Relaxed structures from a DFT study of interstitial H in amorphous Ga-Zn oxide (Ga:Zn = 2:1)

They can include metastable forms and reference structures, such as a clean host or a free molecule. Learned potentials proposed many of the starting structures, and made any amorphous part.

A periodic cell (Ga48HO96Zn24, charge +1), relaxed in r2SCAN:
169
Lattice="12.7739 0 0 0 12.7739 0 0 0 12.7739" pbc="T T T"
Ga 8.976 1.667 0.103
Ga 0.863 4.559 0.104
O 7.084 4.918 0.33
Ga 4.674 11.708 0.346
Ga 3.589 5.577 0.533
O 2.829 11.676 0.507
Ga 9.088 11.489 0.572
Ga 4.22 8.542 0.717
Zn 3.475 2.939 0.965
O 10.861 7.906 1.036
O 0.067 10.077 1.076
Ga 1.955 10.075 1.086
O 9.844 0.274 1.245
O 12.672 0.895 1.243
Ga 7.09 9.018 1.244
Ga 11.55 6.227 1.285
Zn 1.628 0.115 1.395
O 7.875 2.424 1.473
O 2.205 4.537 1.466
O 7.697 10.739 1.501
Ga 6.524 3.778 1.735
Zn 8.367 5.895 1.705
O 12.588 3.92 1.767
O 10.122 5.144 1.877
O 5.333 12.451 1.878
O 2.813 1.512 2.048
O 8.238 7.79 2.057
O 5.58 8.383 2.086
O 4.246 5.906 2.344
O 3.028 8.953 2.268
Ga 11.255 0.694 2.363
O 5.008 2.996 2.373
Ga 9.841 8.465 2.52
O 10.376 10.191 2.477
H 2.401 2.121 2.749
O 12.748 6.481 2.656
Ga 11.069 3.848 2.826
Ga 12.285 10.627 2.821
O 1.342 11.428 2.757
O 7.034 5.135 2.947
Zn 4.604 1.145 3.031
Ga 8.512 1.756 3.115
O 10.352 2.172 3.077
Ga 1.019 4.644 3.077
Ga 6.562 11.855 3.135
Zn 3.016 7.207 3.222
Zn 6.021 6.896 3.395
O 8.19 12.738 3.488
Zn 3.996 4.379 3.579
O 11.502 12.175 3.603
Zn 4.568 9.474 3.66
O 2.23 3.304 3.808
Zn 9.614 11.443 3.846
O 10.28 7.432 4.028
O 6.273 10.301 3.998
Ga 12.148 7.409 4.125
O 12.691 9.236 4.058
O 1.973 5.91 4.167
O 12.064 4.272 4.33
Ga 2.134 11.888 4.332
O 5.567 0.256 4.465
O 7.637 2.533 4.481
O 4.454 7.606 4.617
O 2.806 0.756 4.799
Zn 7.158 4.37 4.758
O 7.321 7.554 4.839
O 3.439 10.669 4.79
O 5.179 4.442 5.157
Ga 8.943 6.904 5.314
Zn 7.386 9.454 5.258
O 9.116 10.362 5.34
Ga 1.966 2.398 5.375
Zn 7.09 0.962 5.476
O 0.784 11.59 5.59
O 8.744 5.092 5.661
O 0.24 1.813 5.802
Ga 0.262 9.802 5.798
Ga 1.302 5.911 5.863
O 12.636 7.084 5.868
Ga 12.003 3.493 6.033
Zn 4.321 0.344 6.068
O 10.292 2.659 6.407
O 1.02 4.21 6.427
Ga 4.323 7.177 6.368
Ga 12.701 0.157 6.51
Ga 4.931 3.286 6.53
Ga 3.302 10.291 6.569
O 8.258 0.068 6.701
O 3.209 2.683 6.738
O 1.754 9.285 6.715
Ga 10.189 10.834 6.737
O 10.917 12.549 6.669
O 5.705 1.582 6.886
O 9.496 7.73 6.876
O 11.602 9.698 6.858
O 2.635 6.594 6.966
Ga 9.656 1.121 7.226
Ga 9.405 4.229 7.182
O 4.206 8.869 7.277
O 11.258 4.749 7.407
Zn 11.407 7.745 7.424
O 6.907 9.655 7.388
O 3.44 11.916 7.413
O 5.654 6.837 7.695
O 5.961 3.9 7.909
Ga 8.49 8.769 7.984
Zn 7.534 11.577 8
Zn 2.178 3.682 8.053
Ga 1.936 8.011 8.063
O 8.43 2.592 8.241
O 9.237 10.444 8.328
O 0.48 12.682 8.282
Ga 5.687 8.616 8.392
Ga 6.576 2.05 8.539
O 8.434 5.29 8.482
Ga 6.58 5.473 8.534
O 0.189 8.135 8.679
O 0.572 2.916 8.812
Ga 2.208 12.107 8.828
Ga 12.157 4.269 8.971
O 10.274 0.927 9.075
O 6.91 0.234 9.168
O 10.634 7.22 9.388
O 7.753 7.84 9.39
Ga 11.826 -0.001 9.55
O 3.148 4.521 9.489
O 2.015 10.424 9.539
O 2.715 7.541 9.651
Ga 9.501 2.45 9.789
O 0.37 5.638 9.797
Ga 9.039 6.504 9.776
Zn 0.159 9.894 9.765
O 2.679 0.749 9.886
O 11.435 11.043 9.85
O 10.755 3.746 10.032
O 5.113 9.162 10.023
O 5.58 2.376 10.083
Ga 12.257 7.205 10.218
Zn 1.247 1.971 10.327
Ga 2.224 5.879 10.273
Zn 4.421 0.952 10.425
O 6.328 5.274 10.437
Zn 9.642 10.591 10.375
Zn 4.638 3.976 10.571
Zn 3.145 9.198 10.643
O 7.622 10.709 10.616
Ga 7.038 12.465 10.911
O 12.546 0.777 11.011
O 8.322 2.656 11.233
Ga 6.43 9.47 11.243
O 12.444 8.638 11.319
Ga 7.654 4.353 11.423
O 9.054 5.569 11.367
O 5.337 12.569 11.627
Zn 10.624 4.436 11.871
O 0.897 2.928 12.039
O 8.386 0.067 12.082
O 2.088 5.769 12.074
Zn 6.283 6.552 12.077
O 7.238 8.212 12.295
O 10.085 10.343 12.3
O 12.08 5.595 12.417
Ga 12.247 1.818 12.487
O 4.369 4.026 12.503
O 4.512 6.989 12.527
O 2.698 9.062 12.485
O 10.591 2.61 12.669
Ga 11.543 9.294 12.763
O 5.334 9.997 12.76

A periodic cell (Ga48HO96Zn24, charge +1), relaxed in HSE06:
169
Lattice="12.7739 0 0 0 12.7739 0 0 0 12.7739" pbc="T T T"
Ga 11.552 9.293 0.001
Ga 8.975 1.665 0.095
Ga 0.862 4.545 0.117
O 7.088 4.909 0.319
Ga 4.679 11.702 0.349
Ga 3.585 5.569 0.53
O 2.839 11.669 0.53
Ga 9.08 11.492 0.551
Ga 4.23 8.539 0.72
Zn 3.465 2.945 0.973
O 10.878 7.897 1.036
O 0.083 10.069 1.085
Ga 1.967 10.067 1.086
O 9.835 0.269 1.237
O 12.667 0.876 1.231
Ga 7.104 9.002 1.235
Ga 11.555 6.216 1.298
Zn 1.63 0.108 1.415
O 7.878 2.417 1.464
O 2.206 4.53 1.47
O 7.716 10.715 1.481
Ga 6.534 3.773 1.722
Zn 8.377 5.88 1.705
O 12.599 3.91 1.788
O 10.133 5.137 1.897
O 5.354 12.447 1.87
O 8.257 7.778 2.035
O 2.819 1.506 2.062
O 5.593 8.378 2.077
Ga 11.251 0.683 2.347
O 4.238 5.899 2.339
O 3.042 8.95 2.265
O 5.019 2.994 2.352
Ga 9.852 8.449 2.513
O 10.397 10.165 2.491
O 12.741 6.474 2.668
H 2.415 2.107 2.762
Ga 11.079 3.838 2.836
Ga 12.295 10.618 2.828
O 1.343 11.429 2.775
O 7.034 5.127 2.933
Zn 4.632 1.148 3.002
Ga 8.521 1.739 3.097
O 10.356 2.162 3.058
Ga 1.026 4.632 3.087
Zn 3.025 7.194 3.224
Ga 6.553 11.86 3.151
Zn 6.027 6.902 3.392
O 8.187 12.727 3.47
Zn 4.011 4.37 3.575
O 11.498 12.168 3.583
Zn 4.556 9.474 3.669
O 2.239 3.302 3.818
Zn 9.614 11.428 3.83
O 10.285 7.432 4.029
O 6.26 10.305 3.997
Ga 12.151 7.412 4.128
O 12.706 9.232 4.068
O 1.961 5.91 4.168
O 12.065 4.258 4.34
Ga 2.126 11.89 4.35
O 5.564 0.264 4.461
O 7.66 2.522 4.462
O 4.454 7.603 4.624
Zn 7.175 4.355 4.739
O 2.788 0.754 4.826
O 7.334 7.562 4.822
O 3.429 10.673 4.809
O 5.199 4.41 5.144
Ga 8.945 6.906 5.307
Zn 7.384 9.46 5.251
O 9.105 10.384 5.346
Ga 1.966 2.402 5.385
Zn 7.085 0.978 5.473
O 0.771 11.594 5.597
O 8.745 5.099 5.661
O 0.243 1.822 5.824
Ga 0.265 9.807 5.803
Ga 1.299 5.911 5.861
O 12.636 7.083 5.867
Ga 12.005 3.495 6.042
Zn 4.312 0.354 6.071
O 10.29 2.668 6.422
O 1.017 4.219 6.435
Ga 4.313 7.2 6.377
Ga 12.696 0.163 6.517
Ga 4.933 3.29 6.532
Ga 3.299 10.3 6.585
O 8.253 0.088 6.705
O 3.211 2.705 6.737
O 1.75 9.302 6.737
Ga 10.184 10.842 6.737
O 10.914 12.554 6.678
O 11.591 9.703 6.835
O 5.702 1.588 6.886
O 9.485 7.739 6.865
O 2.624 6.616 6.958
Ga 9.654 1.129 7.23
Ga 9.412 4.24 7.176
O 4.217 8.883 7.275
O 11.261 4.744 7.412
Zn 11.397 7.76 7.409
O 6.907 9.654 7.389
O 3.436 11.92 7.425
O 5.645 6.84 7.694
O 5.958 3.904 7.907
Ga 8.487 8.773 7.978
Zn 7.536 11.585 7.992
Zn 2.183 3.696 8.058
Ga 1.913 8.01 8.063
O 8.42 2.593 8.249
O 9.232 10.444 8.323
O 0.477 12.693 8.285
Ga 5.694 8.614 8.392
Ga 6.573 2.048 8.539
O 8.431 5.291 8.47
Ga 6.578 5.476 8.526
O 0.172 8.155 8.671
O 0.585 2.942 8.835
Ga 2.203 12.118 8.835
Ga 12.158 4.279 8.978
O 10.276 0.941 9.072
O 6.894 0.227 9.172
O 10.616 7.237 9.382
O 7.749 7.833 9.37
Ga 11.82 0.007 9.545
O 3.143 4.551 9.493
O 2.008 10.447 9.561
O 2.682 7.55 9.653
Ga 9.497 2.457 9.783
O 0.352 5.661 9.804
Ga 9.032 6.503 9.764
Zn 0.159 9.91 9.786
O 11.43 11.056 9.843
O 2.681 0.749 9.894
O 10.752 3.748 10.023
O 5.12 9.157 10.02
O 5.563 2.375 10.065
Ga 12.241 7.23 10.194
Zn 1.245 1.968 10.335
Ga 2.205 5.889 10.286
Zn 4.429 0.936 10.424
O 6.336 5.27 10.427
Zn 9.648 10.584 10.38
Zn 4.634 3.98 10.563
Zn 3.143 9.203 10.639
O 7.623 10.706 10.631
Ga 7.036 12.458 10.909
O 12.54 0.781 11.003
O 8.325 2.663 11.229
Ga 6.423 9.473 11.247
O 9.055 5.564 11.348
O 12.431 8.64 11.318
Ga 7.658 4.355 11.414
O 5.342 12.562 11.633
Zn 10.627 4.43 11.861
O 8.385 0.071 12.071
O 0.898 2.915 12.056
O 2.079 5.759 12.083
Zn 6.27 6.543 12.069
O 7.222 8.205 12.286
O 10.104 10.348 12.306
O 12.08 5.564 12.445
Ga 12.247 1.807 12.485
O 4.356 4.024 12.495
O 4.506 6.983 12.538
O 2.712 9.066 12.489
O 10.591 2.595 12.652
O 5.332 9.996 12.758

A periodic cell (Ga48HO96Zn24, charge +1), relaxed in r2SCAN:
169
Lattice="12.7739 0 0 0 12.7739 0 0 0 12.7739" pbc="T T T"
Ga 8.986 1.662 0.108
Ga 0.889 4.558 0.104
O 7.116 4.9 0.334
O 2.804 11.572 0.445
Ga 4.627 11.726 0.359
Ga 9.209 11.478 0.507
Ga 3.616 5.571 0.571
Ga 4.241 8.554 0.744
O 10.851 7.883 1.004
Zn 3.439 2.911 1.063
O 0.072 10.024 1.08
Ga 1.953 10.03 1.078
O 9.882 0.253 1.238
O 12.693 0.866 1.242
Ga 7.132 8.892 1.169
Ga 11.541 6.202 1.263
Zn 1.691 0.139 1.391
O 7.808 10.626 1.405
O 7.875 2.399 1.471
O 2.216 4.582 1.478
O 3.137 1.24 1.715
Ga 6.5 3.761 1.718
Zn 8.386 5.838 1.717
O 12.616 3.913 1.783
O 10.135 5.101 1.86
O 5.452 12.352 1.884
O 8.284 7.742 2.025
O 5.633 8.443 2.128
O 3.07 8.97 2.287
Ga 11.286 0.695 2.369
O 4.273 5.92 2.406
O 5.062 2.973 2.484
Ga 9.874 8.451 2.51
O 10.382 10.191 2.467
O 12.722 6.48 2.625
O 1.339 11.415 2.744
Ga 6.877 11.607 2.725
Ga 11.096 3.831 2.833
Ga 12.306 10.613 2.814
O 7.04 5.116 2.949
Zn 4.573 1.054 2.958
Ga 8.503 1.739 3.116
O 10.348 2.156 3.08
Ga 1.051 4.685 3.077
Zn 3.037 7.229 3.259
Zn 6.005 6.874 3.398
O 8.198 12.699 3.447
Zn 4.048 4.342 3.601
O 11.525 12.169 3.607
Zn 4.586 9.523 3.66
O 2.281 3.472 3.882
Zn 9.686 11.457 3.892
O 10.293 7.424 4.02
Ga 12.175 7.378 4.127
O 12.685 9.222 4.062
O 6.231 10.537 4.065
O 1.861 6.061 4.176
O 12.047 4.288 4.349
Ga 2.103 11.911 4.319
O 7.595 2.468 4.489
O 4.48 7.668 4.631
H 5.401 12.065 4.561
O 5.353 0.27 4.659
Zn 7.163 4.331 4.745
O 2.705 0.782 4.817
O 7.335 7.623 4.787
O 3.449 10.721 4.792
O 5.205 4.504 5.212
Zn 7.361 9.508 5.231
Ga 1.923 2.442 5.312
Ga 8.934 6.92 5.288
O 9.116 10.366 5.339
Zn 7.024 0.937 5.514
O 0.766 11.586 5.592
O 8.721 5.106 5.652
O 0.21 1.836 5.807
Ga 0.244 9.797 5.8
Ga 1.289 5.919 5.891
O 12.603 7.078 5.894
Ga 11.982 3.5 6.039
Zn 4.064 0.599 6.31
O 10.253 2.665 6.394
Ga 4.319 7.199 6.368
Ga 12.694 0.166 6.506
O 1.021 4.217 6.46
Ga 4.934 3.349 6.573
Ga 3.275 10.332 6.565
O 8.237 0.055 6.691
O 3.222 2.625 6.715
O 1.745 9.297 6.71
O 10.9 12.554 6.65
Ga 10.183 10.833 6.75
O 5.704 1.634 6.932
O 9.478 7.73 6.861
O 11.593 9.699 6.874
O 2.644 6.602 6.969
Ga 9.632 1.123 7.211
Ga 9.386 4.239 7.175
O 4.175 8.9 7.279
O 11.245 4.734 7.413
Zn 11.393 7.736 7.419
O 6.882 9.67 7.378
O 3.382 11.931 7.465
O 5.649 6.87 7.699
O 5.928 3.934 7.98
Ga 8.456 8.756 7.96
Zn 7.52 11.586 8.016
Zn 2.18 3.633 8.057
Ga 1.951 8.026 8.062
O 8.409 2.599 8.248
O 9.21 10.431 8.32
O 0.459 12.678 8.285
Ga 5.651 8.649 8.388
O 8.427 5.295 8.478
Ga 6.561 2.075 8.588
Ga 6.574 5.513 8.558
O 0.199 8.123 8.667
O 0.568 2.882 8.81
Ga 2.165 12.092 8.885
Ga 12.162 4.244 8.964
O 10.256 0.918 9.058
O 6.921 0.247 9.188
O 10.646 7.213 9.377
O 7.755 7.826 9.381
Ga 11.808 -0.001 9.548
O 3.162 4.468 9.498
O 2.726 7.52 9.645
O 1.991 10.401 9.57
Zn 0.129 9.876 9.74
Ga 9.498 2.442 9.78
O 0.385 5.612 9.777
Ga 9.051 6.501 9.77
O 11.418 11.037 9.822
O 2.668 0.749 9.904
O 10.761 3.725 10.029
O 5.084 9.177 10.024
O 5.567 2.369 10.136
Ga 12.277 7.179 10.195
Zn 1.239 1.969 10.347
Ga 2.24 5.849 10.252
Zn 9.632 10.553 10.337
Zn 4.395 0.953 10.491
O 6.333 5.263 10.456
O 7.616 10.705 10.62
Zn 4.622 3.96 10.662
Zn 3.107 9.166 10.676
Ga 7.04 12.464 10.925
O 12.526 0.77 11.013
O 8.327 2.636 11.234
Ga 6.398 9.487 11.239
O 12.475 8.608 11.298
Ga 7.675 4.339 11.425
O 9.074 5.553 11.354
O 5.344 12.557 11.646
Zn 10.647 4.416 11.865
O 0.878 2.933 12.033
O 8.405 0.047 12.092
O 2.138 5.73 12.053
Zn 6.285 6.516 12.051
O 7.241 8.185 12.224
O 10.126 10.292 12.252
O 12.101 5.58 12.403
Ga 12.257 1.805 12.504
O 2.687 8.957 12.511
O 4.423 4.022 12.606
O 4.56 6.984 12.602
O 10.598 2.6 12.68
Ga 11.579 9.243 12.743
O 5.341 9.999 12.769

A periodic cell (Ga48HO96Zn24, charge +1), relaxed in HSE06:
169
Lattice="12.7739 0 0 0 12.7739 0 0 0 12.7739" pbc="T T T"
Ga 8.989 1.661 0.099
Ga 0.887 4.546 0.119
O 7.119 4.89 0.325
Ga 4.631 11.715 0.353
Ga 9.198 11.482 0.49
O 2.815 11.563 0.463
Ga 3.611 5.559 0.57
Ga 4.25 8.548 0.746
O 10.868 7.874 1.009
Zn 3.437 2.907 1.058
O 0.087 10.016 1.089
Ga 1.965 10.019 1.077
O 9.882 0.247 1.223
O 12.692 0.856 1.233
Ga 7.143 8.878 1.163
Ga 11.546 6.191 1.278
Zn 1.697 0.133 1.408
O 7.819 10.611 1.4
O 7.886 2.392 1.466
O 2.218 4.572 1.482
O 3.14 1.239 1.722
Ga 6.52 3.756 1.713
Zn 8.397 5.828 1.716
O 12.626 3.906 1.806
O 10.146 5.095 1.881
O 5.478 12.349 1.858
O 8.303 7.734 2.007
O 5.645 8.437 2.119
O 3.082 8.966 2.283
Ga 11.286 0.683 2.352
O 4.268 5.911 2.404
O 5.078 2.971 2.456
Ga 9.886 8.436 2.508
O 10.403 10.166 2.483
O 12.717 6.476 2.638
Ga 6.883 11.594 2.712
Ga 11.106 3.822 2.845
Ga 12.32 10.604 2.822
O 1.343 11.417 2.761
Zn 4.612 1.053 2.919
O 7.047 5.11 2.939
Ga 8.518 1.72 3.101
O 10.357 2.146 3.063
Ga 1.06 4.676 3.085
Zn 3.046 7.216 3.262
Zn 6.006 6.876 3.395
O 8.206 12.685 3.419
Zn 4.062 4.325 3.594
O 11.526 12.163 3.587
Zn 4.576 9.525 3.669
O 2.284 3.475 3.901
Zn 9.693 11.443 3.88
O 10.298 7.424 4.024
Ga 12.178 7.381 4.131
O 12.7 9.22 4.073
O 6.223 10.542 4.053
O 1.85 6.062 4.175
Ga 2.096 11.913 4.338
O 12.044 4.277 4.361
O 7.615 2.452 4.47
H 5.403 12.072 4.548
O 5.347 0.271 4.648
O 4.479 7.666 4.638
Zn 7.182 4.313 4.73
O 7.346 7.632 4.772
O 3.437 10.723 4.811
O 2.681 0.778 4.854
O 5.227 4.462 5.196
Zn 7.36 9.517 5.222
Ga 1.921 2.447 5.327
Ga 8.933 6.923 5.283
O 9.106 10.389 5.347
Zn 7.015 0.947 5.509
O 0.752 11.59 5.599
O 8.722 5.113 5.651
O 0.21 1.845 5.831
Ga 0.248 9.802 5.806
Ga 1.286 5.92 5.887
O 12.605 7.079 5.894
Ga 11.982 3.503 6.049
Zn 4.058 0.601 6.311
O 10.249 2.675 6.411
Ga 4.307 7.228 6.378
Ga 12.689 0.172 6.513
O 1.019 4.227 6.466
Ga 4.936 3.345 6.573
Ga 3.273 10.341 6.583
O 8.233 0.075 6.694
O 3.223 2.642 6.721
O 1.742 9.316 6.736
O 10.898 12.56 6.66
Ga 10.179 10.842 6.751
O 5.7 1.634 6.932
O 9.467 7.738 6.852
O 11.581 9.703 6.852
O 2.632 6.626 6.96
Ga 9.63 1.131 7.215
Ga 9.392 4.252 7.17
O 4.19 8.917 7.277
O 11.247 4.732 7.419
Zn 11.382 7.751 7.405
O 6.885 9.669 7.379
O 3.377 11.936 7.479
O 5.638 6.872 7.698
O 5.921 3.935 7.978
Ga 8.456 8.762 7.955
Zn 7.524 11.592 8.006
Zn 2.183 3.65 8.062
Ga 1.922 8.022 8.063
O 8.399 2.598 8.257
O 9.208 10.432 8.317
O 0.454 12.689 8.289
Ga 5.661 8.647 8.388
O 8.42 5.298 8.466
Ga 6.568 5.511 8.548
Ga 6.559 2.069 8.587
O 0.178 8.145 8.662
O 0.577 2.911 8.829
Ga 2.157 12.104 8.893
Ga 12.161 4.256 8.972
O 10.256 0.931 9.056
O 6.91 0.238 9.191
O 10.626 7.228 9.372
O 7.75 7.824 9.362
Ga 11.8 0.008 9.545
O 3.153 4.503 9.502
O 2.691 7.53 9.645
O 1.982 10.427 9.595
Ga 9.494 2.449 9.775
O 0.365 5.637 9.786
Ga 9.04 6.501 9.759
Zn 0.129 9.893 9.767
O 11.412 11.051 9.822
O 2.665 0.751 9.914
O 10.757 3.728 10.02
O 5.094 9.168 10.021
O 5.552 2.365 10.118
Ga 12.257 7.204 10.175
Ga 2.219 5.862 10.27
Zn 9.637 10.545 10.343
Zn 1.232 1.969 10.354
O 6.342 5.261 10.446
Zn 4.401 0.939 10.487
Zn 4.618 3.964 10.645
O 7.62 10.7 10.64
Zn 3.107 9.172 10.669
Ga 7.037 12.454 10.922
O 12.517 0.775 11.007
O 8.332 2.643 11.231
Ga 6.396 9.484 11.242
O 9.073 5.55 11.336
O 12.456 8.61 11.3
Ga 7.677 4.341 11.417
O 5.343 12.54 11.64
Zn 10.649 4.412 11.856
O 0.877 2.925 12.048
Zn 6.271 6.505 12.047
O 8.395 0.05 12.089
O 2.124 5.728 12.066
O 7.227 8.176 12.22
O 10.138 10.296 12.262
O 12.099 5.553 12.431
Ga 12.258 1.796 12.502
O 2.703 8.961 12.511
O 4.404 4.02 12.588
O 4.554 6.975 12.614
O 10.599 2.587 12.665
Ga 11.584 9.243 12.759
O 5.344 9.993 12.768

A periodic cell (Ga48HO96Zn24, charge +1), relaxed in r2SCAN:
169
Lattice="12.7739 0 0 0 12.7739 0 0 0 12.7739" pbc="T T T"
Ga 8.984 1.673 0.11
Ga 0.85 4.618 0.101
O 7.061 4.911 0.338
O 2.71 11.473 0.346
Ga 4.545 11.741 0.379
Ga 9.071 11.498 0.544
Ga 3.591 5.588 0.567
Ga 4.277 8.552 0.781
Zn 3.423 2.918 0.956
O 10.763 7.879 0.997
O 0.008 9.977 1.114
O 9.846 0.264 1.239
O 12.687 0.89 1.222
Ga 1.871 10.05 1.172
Zn 1.667 0.124 1.292
Ga 11.503 6.221 1.274
Ga 7.159 8.988 1.285
O 2.196 4.591 1.447
O 7.689 10.716 1.432
O 3.169 1.191 1.471
O 7.884 2.423 1.483
Ga 6.509 3.756 1.745
Zn 8.36 5.848 1.703
O 12.597 3.95 1.767
O 10.111 5.112 1.879
O 5.21 12.194 2
O 8.233 7.736 2.111
O 5.612 8.453 2.142
O 3.017 8.91 2.183
Ga 11.272 0.684 2.34
O 5.008 2.989 2.394
O 4.269 5.926 2.371
O 10.349 10.154 2.511
O 12.712 6.526 2.606
Ga 9.845 8.422 2.553
O 1.333 11.392 2.696
Ga 11.088 3.84 2.835
Ga 12.242 10.601 2.836
Zn 4.43 1.076 2.951
O 7.031 5.121 2.959
Ga 8.527 1.752 3.123
O 10.373 2.159 3.069
Ga 1.044 4.667 3.075
Zn 3.044 7.201 3.257
Ga 6.507 11.896 3.251
Zn 6.052 6.887 3.424
O 8.176 12.734 3.474
Zn 4.065 4.34 3.57
O 11.493 12.165 3.588
Zn 4.65 9.488 3.707
O 2.294 3.447 3.842
Zn 9.592 11.442 3.847
O 10.307 7.412 4.056
Ga 12.189 7.396 4.132
O 12.71 9.238 4.077
O 6.317 10.337 4.123
O 1.845 6.048 4.162
O 12.073 4.29 4.336
Ga 2.132 11.863 4.268
O 5.552 0.347 4.461
O 7.713 2.541 4.518
O 2.831 0.745 4.643
O 4.475 7.622 4.623
Zn 7.18 4.364 4.77
O 3.418 10.63 4.754
O 7.343 7.555 4.868
O 5.212 4.465 5.188
Ga 2.003 2.366 5.252
Ga 8.967 6.901 5.34
Zn 7.445 9.446 5.32
O 9.16 10.373 5.367
Zn 7.086 1.003 5.505
O 0.802 11.607 5.558
O 8.757 5.095 5.682
O 0.285 1.831 5.766
Ga 0.278 9.816 5.812
Ga 1.296 5.938 5.889
O 12.633 7.123 5.901
Zn 4.304 0.394 6.043
Ga 12.033 3.515 6.041
O 10.332 2.672 6.445
Ga 4.337 7.199 6.377
Ga 12.727 0.181 6.491
Ga 4.926 3.292 6.538
O 1.006 4.261 6.48
Ga 3.321 10.304 6.551
O 8.268 0.08 6.707
O 3.205 2.632 6.676
O 10.941 12.577 6.667
O 1.768 9.316 6.751
Ga 10.22 10.863 6.761
O 5.709 1.596 6.91
O 9.512 7.749 6.896
O 11.634 9.733 6.895
O 2.649 6.622 6.969
Ga 9.668 1.133 7.234
Ga 9.421 4.238 7.199
O 4.256 8.903 7.261
O 11.255 4.789 7.413
Zn 11.418 7.767 7.432
O 6.952 9.673 7.41
O 3.428 11.946 7.368
O 5.661 6.841 7.698
Zn 2.169 3.626 8.017
O 5.909 3.901 7.958
Ga 8.53 8.789 8.022
Zn 7.542 11.601 8.013
Ga 1.925 8.012 8.07
O 8.42 2.593 8.248
O 0.495 12.692 8.265
Ga 5.737 8.616 8.384
O 9.259 10.475 8.359
O 8.425 5.291 8.494
Ga 6.573 5.471 8.542
Ga 6.56 2.054 8.574
O 0.189 8.149 8.706
O 0.551 2.896 8.796
Ga 2.226 12.146 8.813
Ga 12.157 4.267 8.959
O 10.28 0.927 9.086
O 6.895 0.235 9.193
O 10.611 7.262 9.419
O 7.747 7.849 9.395
O 3.103 4.479 9.501
Ga 11.853 0.022 9.551
O 2.038 10.472 9.566
O 2.712 7.544 9.66
Ga 9.497 2.449 9.792
O 0.359 5.64 9.792
Ga 9.027 6.506 9.788
Zn 0.179 9.906 9.792
O 2.703 0.801 9.851
O 11.466 11.067 9.873
O 10.742 3.759 10.016
O 5.131 9.159 10.005
O 5.592 2.384 10.138
Ga 12.239 7.199 10.23
Zn 1.269 2.01 10.332
Ga 2.208 5.864 10.262
O 6.316 5.29 10.448
Zn 9.651 10.624 10.375
Zn 4.407 0.979 10.516
Zn 4.621 3.98 10.585
Zn 3.222 9.252 10.552
O 7.596 10.716 10.658
Ga 7.009 12.472 10.94
O 12.581 0.803 11.009
O 8.326 2.666 11.241
O 12.471 8.618 11.348
Ga 6.386 9.5 11.288
Ga 7.639 4.352 11.43
O 9.038 5.572 11.379
O 5.325 12.588 11.7
Zn 10.616 4.431 11.858
O 0.865 3.007 12.003
O 8.39 0.084 12.069
O 2.049 5.912 12.083
Zn 6.251 6.541 12.082
H 2.06 8.018 12.322
O 7.173 8.221 12.331
O 10.083 10.35 12.283
O 12.052 5.62 12.399
O 2.498 8.888 12.399
Ga 12.268 1.846 12.485
O 4.33 4.082 12.504
O 4.489 7.028 12.567
O 10.598 2.612 12.664
O 5.111 9.99 12.656
Ga 11.493 9.259 12.756
